Relaxed structures from a DFT study of these cases:
- an O vacancy with added F near the interface of Al2O3 on As-terminated In0.5Ga0.5As(001)
- an O vacancy near the interface of Al2O3 on As-terminated In0.5Ga0.5As(001)

They can include metastable forms and reference structures, such as a clean host or a free molecule. Learned potentials proposed many of the starting structures, and made any amorphous part.

A periodic cell (Al58As56FGa24H4In24O81, charge -1), relaxed in HSE06:
248
Lattice="11.849 0 0 0 11.7451 0 -0.5169 -0.4714 31.2563" pbc="T T T"
As 0.927 0.727 0.215
As 4.156 4.716 0.189
As 7.97 2.059 0.27
As 8.113 7.732 0.283
As 10.644 4.819 0.419
H 5.254 5.747 0.4
As 0.652 6.483 0.5
As 3.445 9.32 0.654
As 9.589 9.68 0.663
In 11.807 2.739 1.563
In 5.783 8.713 1.551
Ga 2.644 11.458 1.596
In 5.704 2.943 1.67
Ga 8.519 -0.005 1.756
Ga 2.626 5.708 1.883
Ga 9.002 5.923 1.874
In 11.69 8.595 1.88
As 4.108 1.297 3.004
As 10.09 1.374 3.113
As 7.375 4.398 3.109
As 4.186 7.181 3.175
As 7.239 10.164 3.208
As 1.415 4.111 3.287
As 1.385 10.123 3.297
As 10.139 7.279 3.517
Ga 8.686 2.819 4.573
In 5.649 11.661 4.637
Ga 2.844 2.716 4.666
In 5.709 5.708 4.683
Ga 2.802 8.629 4.666
In 11.585 11.606 4.666
In 11.718 5.634 4.769
Ga 8.645 8.745 4.763
As 1.412 1.287 6.118
As 7.31 1.358 6.076
As 4.121 10.146 6.134
As 4.166 4.197 6.155
As 10.02 4.223 6.151
As 1.443 7.179 6.161
As 7.273 7.22 6.153
As 10.034 10.175 6.198
Ga 8.659 -0.092 7.596
In 5.755 2.769 7.642
In 11.667 2.767 7.588
Ga 2.787 5.694 7.593
Ga 8.664 5.747 7.592
In 5.707 8.696 7.636
In 11.657 8.651 7.609
Ga 2.751 11.582 7.618
As 4.132 1.304 9.088
As 10.054 1.327 9.057
As 1.394 4.261 9.052
As 7.311 4.293 9.088
As 4.123 7.172 9.057
As 10.031 7.201 9.072
As 1.389 10.126 9.089
As 7.314 10.18 9.073
In 11.637 -0.137 10.546
Ga 2.762 2.803 10.523
Ga 8.708 2.817 10.506
In 11.611 5.697 10.523
Ga 2.752 8.615 10.526
Ga 8.674 8.707 10.544
In 5.74 -0.13 10.59
In 5.686 5.736 10.574
As 1.358 1.388 11.981
As 7.345 1.409 12
As 4.111 4.239 12.046
As 10.065 4.207 12.023
As 1.341 7.162 11.976
As 7.285 7.23 11.997
As 4.165 10.054 11.962
As 10.055 10.163 12.029
Ga 2.776 -0.156 13.28
Ga 8.643 5.702 13.386
Ga 8.735 -0.015 13.471
In 5.782 2.843 13.549
Ga 2.648 5.672 13.467
In -0.215 8.639 13.479
In -0.196 2.796 13.597
In 5.734 8.662 13.575
As 4.127 1.246 14.762
As 1.387 10.246 14.764
As 9.948 7.138 14.852
As 3.979 7.153 14.884
As 7.38 10.286 14.883
As 7.298 4.431 15.034
As 10.082 1.357 15.134
As 1.356 4.258 15.12
Ga 2.824 8.892 16.238
Ga 8.746 8.777 16.291
In 5.599 -0.181 16.373
Ga 2.778 2.533 16.387
Ga 8.659 2.95 16.49
In 5.477 5.762 16.514
In 11.496 5.79 16.475
In -0.124 -0.23 16.555
As 0.716 7.996 17.454
As 6.55 7.987 17.5
As 2.088 0.54 17.696
As 4.576 3.584 17.657
H 8.383 0.357 17.782
As 7.266 1.389 17.799
As 4.639 9.608 17.83
As 10.613 9.48 17.871
As 9.967 4.515 18.24
H 1.041 7.716 18.907
Al 3.033 3.961 19.383
O 1.407 4.693 19.649
O 9.627 -0.216 19.75
Al -0.146 3.759 19.838
O 6.871 5.922 19.831
O -0.01 1.976 19.92
Al 6.905 7.859 19.909
Al 1.576 1.062 19.996
Al 8.624 5.732 19.988
O 6.947 9.637 20.191
Al 7.397 1.762 20.25
O 2.793 2.435 20.342
O 4.546 0.333 20.42
O 8.78 7.506 20.396
Al 10.396 1.096 20.506
O 9.079 2.339 20.547
O 3.81 5.179 20.52
Al 8.358 10.682 20.509
Al 5.668 10.833 20.723
O 6.006 2.767 20.786
Al 4.399 1.934 20.898
Al 5.457 5.761 20.881
O 7.162 0.167 21
Al 2.091 5.847 20.969
O 5.44 7.531 21.079
O 1.18 -0.092 21.244
O 2.636 7.502 21.414
O 11.1 3.877 21.546
O 0.314 6.46 21.55
O 8.739 4.987 21.617
Al 9.887 8.254 21.645
O -0.269 8.935 21.815
O 9.167 9.885 21.863
Al 9.314 3.34 22.025
Al 4.142 8.307 22.044
O 4.767 10.016 22.073
O 10.563 0.808 22.283
O 1.805 4.726 22.31
Al 0.702 10.429 22.337
O 6.246 5.154 22.4
Al 1.094 7.87 22.37
Al 6.101 3.362 22.519
O 4.29 2.71 22.565
Al 0.093 5.047 22.572
O 7.759 2.616 22.688
Al 7.917 5.923 22.933
O 9.33 7.174 22.977
O 1.977 9.407 23.015
Al 2.805 3.587 23.149
Al 9.777 10.889 23.184
Al -0.348 1.933 23.333
O 1.309 2.577 23.444
Al 4.793 10.972 23.623
O 5.881 0.783 23.717
O 10.125 3.038 23.67
F 3.692 5.053 23.758
O 4.153 7.744 23.757
O 11.44 10.72 23.783
O 8.492 0.037 23.973
Al 7.476 1.475 23.998
O 1.258 7.316 24.072
O 3.552 0.47 24.2
O 7.128 7.141 24.174
O 11.442 5.217 24.309
O 6.05 3.195 24.362
O 8.317 4.889 24.415
O 6.165 10.07 24.411
Al 4.624 1.901 24.504
O 9.094 9.469 24.516
Al 8.842 7.75 24.595
Al 2.612 8.566 24.566
Al 5.463 7.214 24.816
O 3.229 3.115 24.89
Al 9.976 4.315 24.902
O 3.797 9.943 24.897
O -0.005 1.351 24.983
Al 7.765 10.476 24.968
Al 6.726 4.6 25.188
Al 1.538 2.32 25.312
Al 0.816 6.135 25.312
Al -0.118 -0.324 25.372
O 5.291 5.578 25.514
Al 3.037 -0.346 25.739
Al 3.682 4.691 25.699
O 7.921 1.634 25.793
O 1.355 10.679 25.923
O 2.437 5.852 25.984
O 9.568 7.011 25.957
Al 5.372 9.864 26.023
O 4.996 1.864 26.314
O 0.912 3.584 26.315
O 2.245 8.395 26.322
O 2.444 1.2 26.415
O 9.86 3.457 26.443
O 5.401 8.124 26.352
O 10.346 0.03 26.48
Al 9.556 1.661 26.586
O 7.175 10.285 26.611
Al 6.596 2.261 26.794
O 6.907 4.005 26.805
O 0.283 6.716 26.91
O 4.437 11.06 26.935
Al 10.577 7.555 27.255
O 11.154 9.245 27.29
Al 1.146 9.514 27.338
O 3.571 3.866 27.423
Al 3.54 2.047 27.547
Al 2.154 6.944 27.488
Al 1.112 3.64 28.02
Al 10.666 10.833 27.994
Al 5.231 7.601 28.062
Al 9.707 3.698 28.293
O 3.85 6.521 28.261
Al 7.727 10.008 28.273
O 9.406 1.919 28.359
Al 6.782 4.817 28.363
O 8.41 8.446 28.398
O 0.507 11.122 28.376
O 6.933 1.963 28.46
O 6.607 6.551 28.452
O 1.9 2.157 28.691
O 11.354 4.098 28.719
O 1.688 5.292 28.707
O 1.789 8.428 28.664
O 9.091 11.099 28.741
Al 4.777 11.196 28.686
O 8.488 4.9 28.783
O 10.344 6.752 28.843
O 4.724 9.122 28.835
O 4.475 1.318 28.93
Al 3.648 4.867 28.936
O 6.578 11.135 29.049
Al 8.444 6.84 29.111
Al 8.043 0.779 29.232
O 5.463 4.063 29.239
O 3.009 11.02 29.237
Al 1.596 0.457 29.347
Al -0.079 5.733 29.339
Al 3.073 9.25 29.597
Al 5.699 2.324 29.71
H 9.481 9.424 30.49

A periodic cell (Al58As56FGa24H4In24O81, charge -1), relaxed in HSE06:
248
Lattice="11.849 0 0 0 11.7451 0 -0.5169 -0.4714 31.2563" pbc="T T T"
As 0.924 0.731 0.231
As 7.967 2.067 0.232
As 4.165 4.724 0.221
As 8.119 7.738 0.27
As 10.653 4.831 0.403
H 5.266 5.754 0.417
As 0.66 6.496 0.488
As 9.596 9.687 0.644
As 3.453 9.332 0.652
In 11.81 2.756 1.565
In 5.791 8.724 1.555
Ga 2.652 11.468 1.604
Ga 8.529 0.001 1.742
In 5.729 2.936 1.676
Ga 2.624 5.727 1.894
Ga 9.009 5.933 1.863
In 11.694 8.607 1.875
As 4.116 1.305 3.008
As 10.09 1.386 3.107
As 7.386 4.409 3.108
As 4.191 7.195 3.18
As 7.249 10.179 3.203
As 1.416 4.125 3.291
As 1.39 10.131 3.298
As 10.145 7.287 3.509
Ga 8.692 2.829 4.579
In 5.659 11.668 4.644
Ga 2.849 2.727 4.669
In 5.717 5.717 4.686
Ga 2.807 8.641 4.675
In 11.589 11.618 4.665
In 11.721 5.648 4.778
Ga 8.652 8.754 4.762
As 1.418 1.297 6.118
As 7.318 1.367 6.082
As 4.129 10.156 6.14
As 4.174 4.206 6.156
As 10.027 4.232 6.156
As 1.45 7.189 6.168
As 7.281 7.231 6.153
As 10.042 10.183 6.197
Ga 8.67 -0.086 7.603
In 11.675 2.777 7.596
Ga 2.796 5.702 7.6
Ga 8.67 5.757 7.599
In 5.717 8.705 7.644
In 11.663 8.662 7.619
Ga 2.758 11.593 7.624
In 5.761 2.78 7.651
As 4.139 1.312 9.095
As 10.065 1.333 9.065
As 1.403 4.269 9.059
As 7.318 4.304 9.095
As 4.136 7.177 9.062
As 10.039 7.209 9.079
As 1.398 10.136 9.095
As 7.326 10.187 9.081
Ga 2.77 2.81 10.537
Ga 8.715 2.823 10.512
In 11.619 5.704 10.534
Ga 2.764 8.623 10.532
In 5.752 -0.12 10.599
In 11.65 -0.129 10.561
In 5.7 5.749 10.591
Ga 8.684 8.713 10.559
As 1.37 1.394 12
As 7.357 1.417 12.011
As 10.071 4.211 12.029
As 1.352 7.173 11.98
As 7.298 7.241 12.019
As 4.182 10.056 11.967
As 10.066 10.169 12.042
As 4.126 4.242 12.053
Ga 2.8 -0.154 13.29
Ga 8.655 5.702 13.405
Ga 8.746 -0.008 13.488
Ga 2.663 5.681 13.467
In -0.2 8.646 13.494
In -0.203 2.795 13.614
In 5.793 2.847 13.568
In 5.752 8.684 13.602
As 4.155 1.233 14.78
As 1.406 10.254 14.774
As 9.967 7.139 14.865
As 3.995 7.158 14.886
As 7.391 10.315 14.916
As 1.362 4.266 15.11
As 7.316 4.425 15.056
As 10.08 1.357 15.164
Ga 2.849 8.898 16.242
Ga 8.77 8.788 16.295
Ga 2.779 2.542 16.361
In 5.654 -0.118 16.454
Ga 8.638 2.926 16.545
In 5.487 5.76 16.52
In 11.521 5.792 16.49
In -0.104 -0.225 16.568
As 0.748 7.997 17.46
As 6.571 7.99 17.488
As 4.575 3.566 17.628
As 2.118 0.555 17.7
As 4.668 9.608 17.826
H 8.37 0.422 17.932
As 10.642 9.477 17.88
As 7.251 1.454 17.957
As 10.016 4.506 18.26
H 1.072 7.718 18.913
Al 3.064 3.955 19.373
O 1.431 4.648 19.714
O 9.625 -0.248 19.752
O 6.925 5.926 19.793
O 0.006 1.937 19.906
Al -0.118 3.722 19.868
Al 6.937 7.859 19.89
Al 1.59 1.04 20.006
Al 8.679 5.744 19.977
O 6.96 9.639 20.185
O 4.542 0.271 20.266
O 2.8 2.454 20.423
O 3.834 5.251 20.399
O 8.799 7.519 20.4
Al 10.404 1.067 20.48
Al 7.383 1.855 20.529
O 9.135 2.344 20.533
Al 8.338 10.707 20.533
Al 5.653 10.799 20.684
O 5.871 2.856 20.774
Al 5.505 5.762 20.846
Al 4.397 1.822 20.868
Al 2.146 5.836 20.986
O 7.12 0.167 21.054
O 5.464 7.53 21.06
O 1.204 -0.122 21.25
O 2.634 7.511 21.41
O 11.214 3.76 21.629
O 8.903 5.004 21.602
O 0.349 6.405 21.553
Al 9.876 8.28 21.653
O -0.272 8.91 21.821
O 9.16 9.902 21.88
Al 9.335 3.33 22.012
Al 4.152 8.286 22.017
O 4.742 10.01 22.053
O 10.573 0.775 22.257
O 6.459 5.207 22.315
Al 0.695 10.409 22.345
O 1.93 4.798 22.447
Al 1.086 7.837 22.377
O 7.66 2.549 22.484
Al 5.913 3.48 22.506
O 4.287 2.271 22.611
Al 0.177 5.009 22.596
F 4.321 4.557 22.811
Al 8.016 5.917 22.912
Al 2.882 3.423 22.951
O 9.322 7.216 22.997
O 1.944 9.376 23.048
Al 9.772 10.91 23.196
Al -0.344 1.945 23.255
O 1.348 2.525 23.355
Al 4.786 10.902 23.639
O 10.054 2.962 23.663
O 4.129 7.691 23.726
O 11.438 10.725 23.793
O 5.918 0.649 23.893
O 8.476 0.069 23.952
Al 7.444 1.523 23.955
O 1.246 7.254 24.077
O 3.535 0.403 24.205
O 6.123 3.139 24.3
O -0.397 5.14 24.305
O 7.138 7.058 24.255
O 8.347 4.841 24.377
O 6.138 9.91 24.379
Al 4.618 1.83 24.464
O 9.054 9.495 24.532
Al 8.82 7.773 24.623
Al 2.592 8.519 24.561
O 3.27 3.275 24.753
Al 5.443 7.194 24.792
O 0.009 1.403 24.937
Al 9.975 4.261 24.881
O 3.779 9.89 24.915
Al 7.695 10.502 24.911
Al 6.717 4.624 25.1
Al 1.558 2.373 25.226
O 5.174 5.493 25.325
Al 0.836 6.041 25.318
Al -0.098 -0.269 25.352
Al 3.021 -0.361 25.734
O 7.921 1.679 25.767
Al 3.671 4.621 25.87
O 9.582 7.008 25.949
O 2.494 5.866 25.955
Al 5.347 9.817 26.019
O 1.344 10.712 25.954
O 2.461 1.26 26.324
O 4.957 1.932 26.286
O 0.985 3.653 26.266
O 2.205 8.394 26.317
O 9.886 3.444 26.438
O 5.369 8.067 26.352
O 10.372 0.056 26.464
Al 9.539 1.661 26.57
O 7.125 10.3 26.574
Al 6.577 2.301 26.742
O 6.843 4.063 26.747
O 0.304 6.659 26.91
O 4.427 11.063 26.916
Al 10.608 7.527 27.233
O 11.15 9.225 27.282
Al 1.132 9.518 27.343
Al 3.518 2.01 27.549
O 3.539 3.833 27.494
Al 2.155 6.95 27.478
Al 1.121 3.632 27.995
Al 10.65 10.82 27.962
Al 5.226 7.588 28.073
Al 7.7 10.016 28.231
O 9.39 1.917 28.346
Al 9.71 3.689 28.283
Al 6.777 4.807 28.347
O 3.848 6.498 28.26
O 6.916 1.986 28.408
O 8.364 8.452 28.385
O 0.481 11.097 28.394
O 6.598 6.539 28.453
O 1.869 2.113 28.647
O 11.363 4.084 28.691
O 1.694 5.27 28.717
O 1.789 8.418 28.661
O 9.069 11.102 28.687
Al 4.767 11.191 28.669
O 8.484 4.888 28.751
O 10.34 6.746 28.825
O 4.716 9.12 28.818
O 4.468 1.309 28.92
Al 3.632 4.869 29
O 6.564 11.147 29.022
Al 8.436 6.845 29.089
Al 8.024 0.788 29.188
O 5.458 4.063 29.235
O 2.993 11.014 29.214
Al -0.083 5.72 29.33
Al 1.566 0.434 29.357
Al 3.066 9.249 29.593
Al 5.7 2.32 29.686
H 9.483 9.426 30.467
